Relaxed structures from a DFT study of an O vacancy near the interface of amorphous HfO2 on amorphous Al2O3

They can include metastable forms and reference structures, such as a clean host or a free molecule. Learned potentials proposed many of the starting structures, and made any amorphous part.

A periodic cell (Al104Hf80O315, charge +2), relaxed in HSE06:
499
Lattice="11 11 0 -11 11 0 0 0 23.3476" pbc="T T T"
Al 3.278 18.07 0.031
O 0.767 4.522 0.12
O -3.639 7.634 0.074
Hf 0.068 6.55 0.206
O 0.78 15.49 0.178
Hf 0.08 17.554 0.225
Hf 1.207 9.475 0.34
Hf 1.219 20.501 0.356
O -1.315 3.078 0.51
O 3.838 5.439 0.452
O -8.636 11.189 0.5
Hf 4.73 13.285 0.451
Hf -6.3 13.451 0.477
O -1.296 14.093 0.534
O 7.141 7.195 0.586
O 2.455 11.135 0.572
O 3.7 16.372 0.569
Hf -6.278 9.764 0.764
Hf 8.223 12.794 0.81
Hf -2.848 12.92 0.753
Hf 4.537 9.992 0.963
O 1.796 7.585 1.138
O -0.809 8.302 1.129
Hf 8.087 8.895 1.064
Hf -2.717 9.13 1.052
O -0.884 19.251 1.145
O -6.474 7.681 1.245
O 1.772 18.547 1.165
O 4.448 7.827 1.304
O -2.313 11.1 1.422
O -3.592 5.387 1.463
O 8.634 10.932 1.47
O -3.47 15.917 1.521
O 1.022 1.952 1.696
O -4.563 9.84 1.738
O 1.035 12.935 1.692
O 6.356 9.801 1.757
Hf 5.382 5.89 1.871
Hf 5.249 16.737 1.947
O -0.791 5.675 1.972
O 4.44 12.139 2.015
O 5.112 14.714 1.966
O -5.858 14.858 1.965
O -0.766 16.674 2.019
Hf 0.107 3.788 2.13
O -6.685 12.432 2.068
Hf 0.123 14.766 2.163
O 0.97 9.81 2.376
O -7.398 9.936 2.4
O 1.053 20.721 2.419
O -4.002 12.755 2.528
O 7.11 12.735 2.631
O 3.511 9.931 2.671
Hf -8.574 11.706 2.715
Hf 2.396 11.708 2.76
O 1.668 4.426 3.033
Hf 2.884 19.101 3.028
Hf 2.898 8.016 3.055
O 8.461 8.977 3.145
O -2.509 9.078 3.149
O 1.669 15.415 3.064
Hf -2.579 5.308 3.209
Hf -0.301 8.315 3.164
Hf -0.306 19.231 3.159
O 3.922 6.307 3.314
Hf 7.437 10.852 3.342
Hf -2.546 16.252 3.266
Hf -3.618 10.93 3.374
O 3.861 17.366 3.36
O -4.332 17.468 3.446
O -1.456 3.523 3.459
O -4.433 6.464 3.538
O -1.434 14.495 3.52
Hf -5.736 13.642 3.649
O 1.199 7.159 3.692
Hf 5.318 13.634 3.702
O 1.25 18.144 3.753
O -1.617 6.946 4.15
O 3.503 12.848 4.138
O -7.503 12.789 4.203
O -1.567 17.919 4.212
O -3.868 3.99 4.256
O -3.877 14.994 4.324
O -2.025 11.604 4.439
O -9.722 11.818 4.408
O 1.27 11.881 4.419
O 8.979 11.568 4.476
Hf 2.605 5.167 4.602
O -6.49 15.246 4.602
O 4.529 15.29 4.57
Hf 2.564 16.248 4.613
Hf -3.549 7.948 4.714
Hf 7.474 7.919 4.741
O -4.621 9.78 4.719
O 6.388 9.751 4.713
O -7.781 8.756 4.849
O 3.195 8.537 4.946
O -0.232 9.161 4.958
Hf -2.604 13.543 5.042
Hf 8.411 13.534 5.004
O -0.232 20.124 4.955
O -4.53 12.57 5.1
O 6.462 12.614 5.185
Hf -0.23 11.122 5.439
Hf 10.786 11.085 5.457
O 1.899 3.511 5.555
O 1.915 14.564 5.579
Hf -5.306 5.6 5.655
Hf -5.289 16.548 5.662
O -3.288 6.096 5.818
O 5.723 7.574 5.783
O -3.279 17.078 5.815
O -5.257 7.631 5.851
O 1.292 6.04 6.029
Hf -6.376 9.305 6.045
Hf 4.632 9.282 5.996
O -0.976 5.078 6.128
Hf -0.538 7.156 6.087
O -6.816 11.281 6.142
O 4.18 11.268 6.078
Hf -8.39 12.615 6.079
Hf 2.633 12.664 6.071
O 1.298 17.066 6.11
Hf -0.51 18.194 6.137
O -0.7 2.081 6.167
O -2.416 8.598 6.205
O 8.585 8.608 6.23
O -0.712 13.092 6.159
O -0.96 16.104 6.177
O 3.782 16.953 6.445
O 3.803 5.849 6.469
O -9.594 11.003 6.82
O 1.417 11.038 6.782
O -2.892 3.159 6.879
O -2.899 14.183 6.909
Hf 0.614 4.093 6.987
O -6.659 13.826 6.994
O 4.334 13.807 7.025
Hf 0.642 15.144 7.029
Hf 5.647 12.233 7.192
Hf -5.349 12.256 7.196
O 0.868 8.193 7.272
O -1.106 10.627 7.367
O 9.899 10.628 7.399
O 0.897 19.206 7.358
O -4.769 4.979 7.522
Hf -2.609 5.094 7.482
O -3.278 11.824 7.482
Hf -2.588 16.116 7.513
Hf 2.493 6.934 7.615
Hf -3.081 9.835 7.557
Hf 7.933 9.825 7.605
O 7.712 11.805 7.553
O -4.737 16.022 7.551
O -5.118 10.123 7.698
O 5.881 10.077 7.673
Hf 2.527 17.948 7.714
O 1.601 2.408 7.835
O -7.325 8.703 7.849
O 3.686 8.658 7.805
O 1.626 13.438 7.818
O -1.435 6.904 7.865
O -1.452 17.938 7.905
Hf -1.578 12.806 8.037
Hf -1.584 1.796 8.066
O 1.566 5.239 8.345
Hf 0.66 9.935 8.283
O -0.949 3.8 8.42
O -0.93 14.794 8.425
Hf 0.641 20.956 8.374
O 1.466 16.334 8.462
Hf -6.17 15.046 8.59
O 3.894 11.733 8.669
O -7.096 11.808 8.726
Hf 4.869 15.021 8.669
O 5.991 13.343 8.945
O -5.006 13.403 8.916
O 4.087 5.93 9.318
O 0.049 11.82 9.259
O 4.095 16.889 9.33
O -0.015 0.807 9.376
O -2.666 9.228 9.354
O 8.41 9.246 9.401
Hf -6.717 9.928 9.441
Hf 4.307 9.852 9.385
O -2.656 5.469 9.537
Hf 2.271 12.627 9.566
Hf -8.79 12.661 9.621
O -2.597 16.444 9.588
O 3.189 3.511 9.716
O 2.128 10.276 9.706
O 3.126 14.524 9.697
O 1.967 7.261 9.8
O -8.874 10.339 9.755
Hf -1.622 7.323 9.855
O -0.114 8.777 9.876
Hf -1.547 18.332 9.91
O 0.005 19.678 9.938
O -2.142 2.171 9.99
O 5.838 8.422 10.023
O -2.084 13.137 9.978
O 2.234 18.289 9.995
O -5.243 8.454 10.053
Hf 2.152 5.243 10.269
Hf 2.142 16.211 10.347
O 5.834 10.9 10.449
O -5.131 10.962 10.449
Hf -1.445 4.047 10.518
Hf -1.417 15.015 10.516
O 0.76 3.803 10.562
O 0.694 14.798 10.681
Hf -5.455 12.916 10.839
O -5.373 15.016 10.806
O 5.605 14.971 10.801
Hf 4.669 7.044 10.889
Hf -6.497 7.129 10.9
Hf 5.664 12.863 10.888
O -0.515 6.063 11.002
O -0.457 17.049 11.049
O 3.603 8.798 11.121
Hf -3.758 9.604 11.073
Hf 7.264 9.602 11.088
Hf -0.729 11.726 11.133
Hf 1.494 8.76 11.191
O 3.761 12.552 11.232
Hf -0.81 0.843 11.296
O -7.383 8.955 11.265
O -7.32 12.506 11.262
Hf 1.514 19.873 11.375
O -2.657 7.86 11.496
O 1.328 12.432 11.49
O -2.584 18.885 11.544
O 1.26 1.452 11.594
O -2.632 11.195 11.802
O 8.235 11.286 11.784
O 3.183 6.023 11.952
O 6.248 6.444 12.025
Al -4.393 15.696 12.048
O -0.859 2.697 12.112
O -2.776 4.432 12.059
Al -4.505 4.74 12.075
O -4.885 6.488 12.065
O 0.046 10.128 12.116
O -2.669 15.357 12.09
O 3.199 16.913 12.072
O -0.017 21.112 12.124
Al 0.847 3.181 12.226
O -0.874 13.383 12.233
Al 0.769 14.058 12.294
O -4.476 13.052 12.623
Al -8.283 12.212 12.737
Al 2.782 12.226 12.688
O 6.508 13.125 12.716
Al -0.28 6.269 12.758
O 1.096 7.442 12.788
Al -0.258 17.23 12.809
O 1.121 18.402 12.869
Al -3.52 7.32 12.992
O -4.164 9.097 13.009
O 6.817 9.073 13.01
Al -3.482 18.318 13.007
O 0.625 4.78 13.095
O 0.477 15.652 13.199
O -8.877 10.464 13.257
O 2.141 10.623 13.327
Al -2.787 12.291 13.298
Al 8.14 12.355 13.337
O 2.215 2.913 13.364
O 2.094 13.771 13.463
O -1.942 6.327 13.559
Al 2.707 6.675 13.585
O -6.734 11.637 13.598
O 4.323 11.653 13.587
O -1.934 17.306 13.609
O 9.826 11.735 13.698
Al 2.759 17.611 13.688
Al 0.396 10.622 13.849
O -4.371 15.586 13.844
O -4.444 4.597 13.878
Al 0.331 21.663 13.885
Al -2.644 4.55 13.982
O 3.51 8.274 13.977
Al -2.589 15.512 14.001
O -7.443 8.212 14.064
O -1.326 11.408 14.103
Al -5.371 12.577 14.103
Al 5.654 12.579 14.189
O -2.36 2.819 14.316
Al -7.406 10.044 14.265
Al 3.603 10.091 14.271
O -2.356 13.762 14.315
O 4.372 5.943 14.355
O -3.996 11.523 14.542
O 7.031 11.493 14.534
Al -4.145 9.736 14.648
O 4.361 16.9 14.598
Al 1.509 4.104 14.659
O 6.743 7.283 14.743
Al 6.832 9.736 14.654
Al 1.399 15.043 14.735
O -4.215 7.366 14.792
O 0.872 1.184 14.895
Al -0.769 2.118 14.92
O 1.964 5.85 15.044
Al 4.872 7.583 14.975
Al -5.654 15.681 15.007
Al -6.08 7.565 15.094
O -0.012 9.424 15.076
O 1.896 16.794 15.08
O 0.649 12.107 15.221
Al -0.939 13.067 15.194
O -5.868 13.884 15.226
Al 5.39 15.618 15.175
O -0.178 20.62 15.225
O -0.164 3.81 15.341
O -5.781 9.55 15.322
O 5.181 9.517 15.3
O 5.223 13.782 15.44
O -0.251 14.745 15.51
O 8.228 9.185 15.588
O -2.756 9.298 15.66
O -2.581 5.192 15.808
Al -1.376 10.464 15.808
O -7.816 10.902 15.786
O 3.153 10.932 15.778
O -2.6 16.158 15.858
Al -2.819 18.337 15.887
O 2.386 3.201 15.983
Al -2.802 7.392 15.972
Al -8.805 12.358 16.027
O 2.351 14.205 16.021
Al 2.158 12.37 16.087
O -1.055 7.088 16.245
Al 9.32 10.42 16.344
O 9.691 12.213 16.34
O -1.064 18.058 16.263
Al -0.783 5.17 16.429
O -1.849 12.102 16.427
Al 0.048 8.428 16.526
Al -0.832 16.157 16.531
Al 0.03 19.437 16.517
O 4.266 7.311 16.619
Al 2.246 6.264 16.783
O -6.58 7.487 16.771
O -5.274 15.833 16.822
Al 2.178 17.208 16.817
Al -6.491 10.379 16.939
O 5.888 15.926 16.89
Al 4.326 10.338 17.021
O -5.343 11.876 16.982
Al -5.624 13.642 17.002
Al -3.458 12.216 17.098
O 1.626 18.906 17.13
O 1.611 7.912 17.162
Al 5.528 13.368 17.203
Al -3.342 4.623 17.33
O 0.698 5.497 17.335
O -3.859 13.899 17.326
Al -3.49 15.649 17.306
O -0.657 9.858 17.426
O 7.257 13.833 17.368
O 0.675 16.473 17.396
O -3.715 18.237 17.441
O 5.382 11.683 17.513
O -3.589 7.298 17.58
O 8.001 11.004 17.555
Al 8.548 12.662 17.564
O -0.682 20.675 17.632
O -8.49 12.537 17.736
Al 2.471 3.396 17.764
Al 5.542 7.635 17.765
O 2.588 12.566 17.762
Al 2.598 14.393 17.797
O -1.417 4.341 17.928
O 3.121 5.178 17.883
Al -5.306 7.745 17.9
O 3.202 16.213 17.881
O 5.448 9.328 18.02
O -5.326 9.505 18.078
O -1.396 15.319 18.083
O -7.895 10.08 18.181
O 2.914 10.075 18.166
Al 4.803 5.007 18.425
O -6.673 14.164 18.361
O 4.429 14.204 18.388
Al 4.934 16.042 18.438
Al 6.743 10.394 18.598
O -3.113 11.442 18.587
Al 2.202 19.666 18.637
Al 2.077 8.671 18.685
O 1.146 3.527 18.953
Al 0.146 5.057 19.03
O 1.23 14.509 18.991
O -3.463 16.284 18.991
O -1.863 2.043 19.15
O -3.376 5.108 19.053
O 5.214 6.597 19.116
Al -0.317 10.47 19.069
Al 0.196 15.95 19.059
O -5.608 6.637 19.213
Al -4.124 10.135 19.165
Al -8.335 11.48 19.238
Al 2.734 11.503 19.237
Al -3.022 18.172 19.191
Al -0.307 21.343 19.228
Al -3.012 6.924 19.377
O 7.606 9.007 19.424
O -1.281 6.848 19.523
O 0.564 9.016 19.55
O -10.145 11.611 19.516
O 0.9 11.665 19.495
O -1.333 17.95 19.53
Al -2.172 3.831 19.59
Al -2.259 15.185 19.64
O 0.732 19.97 19.614
O 1.12 6.288 19.928
O -3.435 8.727 19.87
O 3.068 18.878 19.926
O 2.998 7.981 19.978
O 1.074 17.207 19.979
O 6.701 11.474 20.097
Al 0.98 2.281 20.196
Al 1.115 13.277 20.245
O -5.68 15.435 20.174
O 5.36 15.445 20.224
O -1.439 11.008 20.315
O -8.257 12.954 20.281
O 2.839 12.964 20.296
O -3.243 13.874 20.321
Al -7.08 14.233 20.348
Al -0.006 7.585 20.425
O 9.475 10.767 20.399
Al -2.911 12.104 20.389
Al 4.027 14.221 20.389
Al 0.01 18.565 20.43
O -0.72 4.227 20.536
O 3.81 10.646 20.503
O -4.455 11.213 20.54
Al 8.279 12.271 20.541
O -7.248 10.561 20.599
O -0.792 15.165 20.587
Al 2.69 6.34 20.757
Al 2.663 17.273 20.776
Al 5.756 6.107 20.88
O 7.873 14.056 20.894
O -3.792 18.111 20.873
Al -5.32 6.038 20.998
O 2.96 4.552 21.07
O -3.681 6.764 21.124
Al 7.239 8.829 21.139
Al 3.995 8.906 21.138
O 2.978 15.497 21.112
Al -7.038 8.803 21.201
Al 5.292 11.328 21.259
O -5.972 13.277 21.345
Al -5.937 11.43 21.403
O 5.107 13.276 21.447
Al -4.567 14.422 21.435
O 5.66 9.424 21.556
O -6.735 6.885 21.707
O 4.354 6.965 21.663
Al -3.76 8.502 21.689
Al 6.43 14.476 21.704
O 0.472 2.401 21.904
O 0.555 13.429 21.921
O -5.431 9.179 21.961
O 0.12 8.09 22.133
Al 9.55 10.601 22.142
Al -1.359 10.868 22.068
O -4.349 16.047 22.122
O 0.087 19.078 22.139
O -2.444 12.239 22.197
Al -0.632 3.879 22.344
O 8.485 11.989 22.308
O 1.968 6.35 22.409
O 8.38 9.296 22.418
O -2.47 9.558 22.4
Al -0.568 14.846 22.395
O 1.918 17.294 22.415
O -4.73 5.064 22.464
O -1.543 5.551 22.691
O -1.503 16.525 22.705
O -7.942 8.884 22.785
O 3.14 8.969 22.769
Al 2.52 4.59 22.859
O 0.169 11.013 22.878
Al 2.505 15.508 22.894
O 0.053 21.923 22.924
O 5.172 11.413 23.031
Al -3.27 5.921 23.079
O -5.934 11.496 23.139
O -4.37 13.76 23.136
O 2.833 2.838 23.197
O 2.858 13.76 23.23
Al 1.347 1.576 23.294
Al 3.344 7.156 23.34
Al 1.393 12.529 23.31
O 6.677 13.71 23.344
Al -3.175 16.682 23.287

A periodic cell (Al104Hf80O315, charge +1, net moment 1 μB), relaxed in HSE06:
499
Lattice="11 11 0 -11 11 0 0 0 23.3476" pbc="T T T"
Al 3.295 18.14 0.046
O 0.769 4.533 0.139
Hf 0.06 6.567 0.226
O 0.768 15.506 0.17
Hf 1.197 9.505 0.319
Hf 0.064 17.554 0.254
Hf 4.704 13.293 0.439
Hf 1.169 20.504 0.367
O -1.316 3.086 0.505
O 3.807 5.449 0.481
O -8.597 11.169 0.537
O 2.421 11.171 0.525
Hf -6.295 13.396 0.457
O -1.32 14.068 0.507
O 3.765 16.434 0.535
O -3.843 7.256 0.628
O 7.166 7.263 0.555
Hf -2.837 12.834 0.739
Hf 8.169 12.863 0.803
Hf -6.471 9.955 0.91
Hf -2.925 8.953 1.029
Hf 4.526 10 0.966
O 1.761 7.612 1.141
O -0.932 8.248 1.113
Hf 8.084 8.945 1.067
O 1.739 18.588 1.188
O -0.908 19.257 1.152
O -6.571 7.806 1.321
O 4.434 7.82 1.323
O -2.394 10.992 1.424
O 8.593 10.995 1.458
O -3.533 4.964 1.576
O -3.53 15.992 1.557
O 1.01 1.955 1.687
O 1.005 12.95 1.682
O -4.675 9.836 1.752
O 6.333 9.817 1.777
Hf -5.653 5.813 1.875
Hf 5.348 5.853 1.88
O -0.812 5.651 1.993
O 4.411 12.13 1.994
O -6.639 12.279 2.034
O -5.907 14.807 1.973
O 5.062 14.75 1.968
O -0.806 16.654 2.009
Hf 0.085 3.787 2.145
Hf 0.088 14.771 2.164
O 0.881 9.858 2.33
O 0.931 20.822 2.391
O 3.432 9.926 2.634
O -7.513 9.953 2.597
O -3.965 12.748 2.564
O 7.06 12.76 2.614
Hf 2.364 11.723 2.739
Hf -8.626 11.733 2.753
O 1.643 4.424 3.061
Hf 2.869 7.999 3.056
Hf -0.364 8.365 3.127
O -2.562 9.035 3.128
O 1.636 15.426 3.067
Hf 2.898 19.033 3.065
O 8.456 9.023 3.15
Hf -0.323 19.304 3.162
Hf -2.569 5.261 3.306
O 3.886 6.282 3.319
Hf -3.607 10.888 3.325
Hf -2.57 16.266 3.298
O 3.896 17.305 3.328
Hf 7.404 10.887 3.351
O -1.451 3.489 3.517
O -4.397 6.453 3.493
O -1.453 14.499 3.529
O -4.383 17.472 3.479
O 1.144 7.218 3.683
Hf -5.72 13.621 3.656
Hf 5.304 13.647 3.678
O 1.207 18.175 3.738
O 3.49 12.841 4.119
O -1.602 6.963 4.168
O -7.516 12.816 4.176
O -1.578 17.95 4.193
O -3.898 3.968 4.335
O -3.9 14.978 4.317
O -9.735 11.844 4.446
O 1.264 11.872 4.418
O -2.04 11.581 4.452
O 8.97 11.564 4.48
Hf 2.619 5.135 4.621
O -6.48 15.23 4.611
O 4.514 15.252 4.616
Hf 2.597 16.196 4.613
Hf -3.545 7.936 4.719
Hf 7.471 7.932 4.732
O 6.363 9.742 4.698
O -4.631 9.762 4.706
O 3.211 8.524 4.938
O -7.771 8.599 4.928
O -0.261 9.175 4.954
Hf -2.619 13.521 5.035
Hf 8.394 13.512 5.049
O -0.234 20.141 4.983
O -4.553 12.587 5.152
O 6.46 12.57 5.161
Hf -0.236 11.12 5.449
Hf 10.768 11.097 5.483
O 1.895 3.499 5.574
O 1.907 14.54 5.57
Hf -5.293 5.562 5.666
Hf -5.277 16.549 5.651
O -3.27 6.06 5.779
O -5.247 7.595 5.847
O 5.75 7.575 5.829
O -3.257 17.051 5.769
O 1.315 6.044 6.028
Hf -6.354 9.29 6.034
Hf 4.639 9.275 5.992
O -0.957 5.08 6.128
Hf -0.501 7.169 6.062
O -6.822 11.268 6.123
O 4.18 11.26 6.063
Hf -8.384 12.613 6.097
Hf 2.632 12.644 6.062
O 1.329 17.061 6.089
Hf -0.475 18.192 6.114
O -0.716 2.074 6.191
O -2.433 8.599 6.216
O 8.571 8.612 6.228
O -0.717 13.083 6.163
O -0.935 16.11 6.161
O 3.816 5.838 6.481
O 3.805 16.9 6.474
O -9.593 11.006 6.832
O 1.418 11.033 6.787
O -2.895 3.165 6.912
O -2.884 14.185 6.898
Hf 0.621 4.101 7.007
O -6.67 13.817 7.002
O 4.341 13.803 7.023
Hf 0.656 15.146 7.029
Hf 5.642 12.225 7.188
Hf -5.349 12.252 7.199
O 0.893 8.203 7.275
O -1.099 10.628 7.378
O 9.9 10.622 7.413
O 0.912 19.204 7.353
O -4.744 4.991 7.539
Hf -2.586 5.106 7.486
O -3.271 11.835 7.52
O 7.717 11.804 7.533
O -4.72 16.018 7.538
Hf -2.571 16.116 7.492
Hf 2.513 6.94 7.629
Hf -3.071 9.843 7.569
Hf 7.932 9.822 7.607
O -5.109 10.123 7.687
O 5.886 10.075 7.666
Hf 2.554 17.952 7.699
O 1.599 2.407 7.844
O 3.702 8.656 7.811
O 1.633 13.436 7.812
O -1.409 6.916 7.854
O -7.298 8.698 7.858
O -1.435 17.943 7.882
Hf -1.565 12.812 8.045
Hf -1.59 1.799 8.09
Hf 0.668 9.936 8.306
O -0.941 3.804 8.428
O 1.567 5.257 8.359
O -0.929 14.805 8.415
O 1.482 16.342 8.449
Hf 0.644 20.949 8.378
O 3.905 11.723 8.639
Hf -6.16 15.049 8.587
O -7.098 11.807 8.718
Hf 4.876 15.021 8.665
O 5.998 13.341 8.932
O -5.004 13.407 8.92
O 4.105 5.926 9.326
O 0.056 11.819 9.276
O 4.103 16.889 9.331
O -0.026 0.81 9.385
O -2.643 9.238 9.363
O 8.422 9.24 9.401
Hf -6.708 9.932 9.442
Hf 4.324 9.853 9.387
O -2.636 5.488 9.535
Hf 2.293 12.624 9.556
Hf -8.789 12.66 9.628
O -2.587 16.454 9.569
O 3.196 3.508 9.714
O 2.151 10.283 9.71
O 3.141 14.521 9.706
O 2.017 7.273 9.837
O -8.876 10.348 9.754
Hf -1.594 7.34 9.853
O -0.075 8.773 9.903
Hf -1.54 18.337 9.889
O 0.011 19.677 9.942
O -2.157 2.188 10.003
O 5.857 8.41 10.029
O -2.042 13.157 10.009
O 2.241 18.3 9.981
O -5.229 8.468 10.056
Hf 2.17 5.252 10.281
Hf 2.146 16.221 10.339
O 5.874 10.896 10.412
O -5.116 10.972 10.44
Hf -1.439 4.067 10.529
Hf -1.415 15.05 10.518
O 0.768 3.819 10.569
O 0.701 14.782 10.626
O -5.384 15.012 10.815
O 5.627 14.963 10.793
Hf 4.675 7.047 10.902
Hf -6.492 7.138 10.892
Hf -5.465 12.919 10.851
Hf 5.709 12.857 10.88
O -0.51 6.069 11.013
O -0.452 17.041 11.027
O 3.639 8.812 11.136
Hf -3.745 9.616 11.081
Hf 7.279 9.592 11.092
Hf 1.529 8.812 11.247
Hf -0.727 11.779 11.162
O 3.813 12.502 11.206
Hf -0.816 0.854 11.306
O -7.376 8.968 11.254
O -7.326 12.484 11.267
Hf 1.52 19.889 11.381
O -2.645 7.866 11.489
O 1.376 12.427 11.478
O -2.577 18.867 11.532
O 1.256 1.462 11.596
O -2.633 11.226 11.819
O 8.227 11.295 11.783
O 3.211 5.993 11.975
O -4.88 6.491 12.048
O 3.199 16.935 12.048
O -0.856 2.712 12.115
O -2.769 4.446 12.062
Al -4.501 4.746 12.074
O 6.243 6.427 12.056
O 0.022 10.157 12.124
O -2.697 15.329 12.086
Al -4.43 15.668 12.09
O -0.029 21.12 12.121
Al 0.848 3.195 12.23
Al 0.865 14.077 12.246
O -0.772 13.405 12.313
Al -8.297 12.218 12.746
Al 2.82 12.195 12.663
O -4.526 13.046 12.651
O 6.501 13.122 12.729
Al -0.272 6.284 12.768
O 1.115 7.448 12.796
Al -0.243 17.227 12.788
O 1.11 18.419 12.857
Al -3.52 7.327 12.979
O -4.155 9.097 13.005
O 6.848 9.066 13.013
Al -3.463 18.302 13.004
O 0.621 4.789 13.107
O 0.613 15.697 13.113
O -8.89 10.457 13.238
O 2.195 10.489 13.197
Al 8.131 12.357 13.345
O 2.214 2.924 13.363
Al -2.852 12.233 13.359
O 2.238 13.837 13.368
O -1.941 6.344 13.568
Al 2.733 6.632 13.602
O 4.314 11.637 13.613
O -6.784 11.665 13.645
O -1.918 17.267 13.573
O 9.821 11.743 13.694
Al 2.736 17.607 13.667
Al 0.437 10.616 13.838
O -4.436 4.617 13.876
O -4.405 15.515 13.88
Al 0.323 21.667 13.886
Al -2.644 4.559 13.995
O -7.481 8.206 14.025
O 3.572 8.202 13.968
Al -2.613 15.479 13.998
Al -5.387 12.555 14.149
Al 3.623 10.028 14.247
O -1.361 11.393 14.153
Al 5.647 12.569 14.203
O -2.365 2.825 14.312
Al -7.426 10.036 14.268
O -2.363 13.73 14.307
O 4.384 5.851 14.445
O -4.05 11.463 14.521
O 7.032 11.486 14.535
O 4.35 16.886 14.524
Al 1.502 4.105 14.675
O 6.771 7.276 14.744
Al -4.174 9.698 14.677
Al 6.838 9.726 14.661
Al 1.486 15.051 14.665
O -4.234 7.383 14.775
O 0.865 1.195 14.888
Al -0.777 2.128 14.921
O 0.818 12.16 14.889
Al 4.904 7.511 15
Al -0.814 13.071 14.977
O 1.956 5.85 15.052
Al -6.124 7.557 15.054
O 0.017 9.487 15.123
Al -5.64 15.579 15.122
O 1.891 16.804 15.095
Al 5.373 15.626 15.152
O -0.185 20.632 15.231
O -5.836 9.515 15.301
O 5.191 9.502 15.294
O -0.176 3.82 15.353
O -5.787 13.752 15.421
O 5.219 13.808 15.41
O -0.197 14.774 15.36
O 8.227 9.191 15.612
O -2.756 9.298 15.676
O 3.108 10.846 15.748
O -2.593 5.198 15.815
O -7.888 10.849 15.793
O -2.594 16.162 15.822
Al -2.803 7.393 15.94
Al -1.393 10.509 15.868
Al -2.811 18.333 15.905
O 2.387 3.2 15.977
Al 2.187 12.341 16.01
Al -8.808 12.357 16.027
O 2.363 14.184 15.985
O -1.056 7.094 16.233
O -1.056 18.047 16.228
O 9.664 12.23 16.337
Al -0.79 5.19 16.44
Al 9.313 10.437 16.358
Al 0.046 8.436 16.536
O -1.352 12.253 16.473
Al -0.833 16.092 16.453
Al 0.005 19.44 16.521
O 4.295 7.346 16.653
O -6.686 7.381 16.707
Al 2.255 6.257 16.791
Al 2.136 17.2 16.835
O -5.187 15.931 16.85
O 5.823 15.91 16.897
Al -6.651 10.283 17.01
Al 4.356 10.32 16.989
O 1.621 7.911 17.152
Al -5.474 13.33 17.187
Al 5.521 13.41 17.178
O 1.564 18.873 17.184
O 0.706 5.512 17.333
Al -3.454 15.632 17.302
Al -3.391 4.721 17.364
O 5.325 11.731 17.377
O -3.797 13.871 17.384
O 7.247 13.89 17.387
O 0.581 16.445 17.439
O -3.656 7.185 17.506
O -0.698 9.815 17.457
O -5.558 11.638 17.489
O -3.665 18.244 17.476
O 8.005 11.021 17.585
Al 8.522 12.696 17.566
O -0.685 20.69 17.643
O -8.487 12.539 17.731
O 2.493 12.532 17.72
Al -2.254 13.029 17.72
Al 2.536 3.379 17.762
Al -5.391 7.639 17.835
Al 5.587 7.636 17.791
Al 2.55 14.348 17.779
O -1.56 14.949 17.846
O 3.161 5.168 17.873
O 3.121 16.163 17.88
O -1.415 4.417 17.965
O -5.479 9.344 18.021
O 5.514 9.348 18.026
O -8.047 10.063 18.199
O 2.965 10.065 18.166
Al 4.857 4.986 18.409
O -6.606 14.156 18.364
O 4.385 14.181 18.398
Al 4.848 16.002 18.444
O -2.907 11.602 18.494
Al 2.109 8.668 18.668
Al 6.84 10.318 18.663
Al -4.275 10.47 18.688
Al 2.114 19.649 18.691
O 1.171 3.537 18.929
Al 0.171 5.037 19.015
O 1.196 14.511 18.985
O -3.307 16.243 18.992
O -1.862 2.085 19.137
O -3.385 5.184 19.104
O 5.275 6.582 19.134
Al -0.365 10.411 19.103
O -5.736 6.588 19.173
Al -8.342 11.502 19.245
Al 2.7 11.49 19.221
Al 0.286 16.023 19.158
Al -2.963 18.091 19.222
Al -0.322 21.388 19.235
Al -3.015 7.082 19.293
O -1.313 6.974 19.534
O -3.431 8.998 19.458
O 0.616 9.007 19.55
O 7.687 8.954 19.475
O -10.157 11.649 19.525
O 0.862 11.617 19.495
O -1.251 17.898 19.503
Al -2.186 3.884 19.597
Al -2.212 14.986 19.602
O 0.676 20.006 19.674
O 1.099 6.279 19.946
O 3.023 7.955 19.96
O 1.15 17.283 20.006
O 3.047 18.928 19.964
O 6.703 11.468 20.084
Al 0.989 2.314 20.192
Al 1.023 13.241 20.206
O -5.639 15.434 20.189
O -4.455 11.281 20.325
Al -2.828 12.086 20.345
O -8.254 12.999 20.261
O 2.773 12.967 20.27
O 5.326 15.454 20.262
Al 0.001 7.607 20.433
O -1.466 10.813 20.401
O 9.461 10.823 20.402
Al -7.04 14.233 20.361
Al 3.969 14.219 20.4
O -0.714 4.237 20.543
O 3.793 10.647 20.511
Al 8.267 12.311 20.525
O -3.246 13.889 20.512
O -0.756 15.266 20.537
Al 0.013 18.582 20.469
O -7.302 10.629 20.584
Al 2.683 6.333 20.761
Al 2.726 17.323 20.824
Al 5.751 6.102 20.911
O 7.837 14.067 20.855
O -3.749 18.057 20.909
Al -5.266 6.125 20.961
O -3.806 7.127 20.967
O 2.986 4.557 21.089
Al 3.998 8.901 21.131
O 2.961 15.528 21.127
Al 7.262 8.781 21.178
Al -7.072 8.885 21.187
Al -3.846 8.884 21.171
Al 5.285 11.327 21.244
Al -5.863 11.345 21.357
O -5.976 13.279 21.413
O 5.071 13.267 21.423
O 5.675 9.41 21.52
Al -4.583 14.438 21.524
Al 6.386 14.519 21.632
O -6.7 6.947 21.725
O 4.352 6.974 21.68
O -5.448 9.361 21.76
O 0.494 2.421 21.909
O 0.505 13.439 21.9
O 0.123 8.125 22.147
Al -1.449 10.707 22.137
Al 9.538 10.672 22.146
O -2.524 12.09 22.218
O -4.455 16.069 22.233
O 0.075 19.081 22.175
O 8.468 12.048 22.307
Al -0.609 3.883 22.351
O -4.552 5.138 22.356
O 1.961 6.36 22.414
O 8.399 9.339 22.421
O -2.638 9.391 22.396
Al -0.589 14.869 22.383
O 1.937 17.334 22.452
O -1.544 5.555 22.712
O -1.527 16.522 22.713
O -7.94 8.943 22.806
O 3.15 8.978 22.774
Al 2.518 4.588 22.872
O -10.932 10.963 22.91
O 0.086 11 22.909
Al 2.514 15.556 22.911
O 5.172 11.41 23.022
O -5.883 11.487 23.102
O 2.83 2.831 23.221
O -4.356 13.763 23.215
O 2.835 13.799 23.232
Al 1.362 1.574 23.294
Al -3.205 5.735 23.336
Al 3.339 7.166 23.343
Al 1.347 12.556 23.293
O 6.621 13.76 23.296
Al -3.202 16.716 23.303
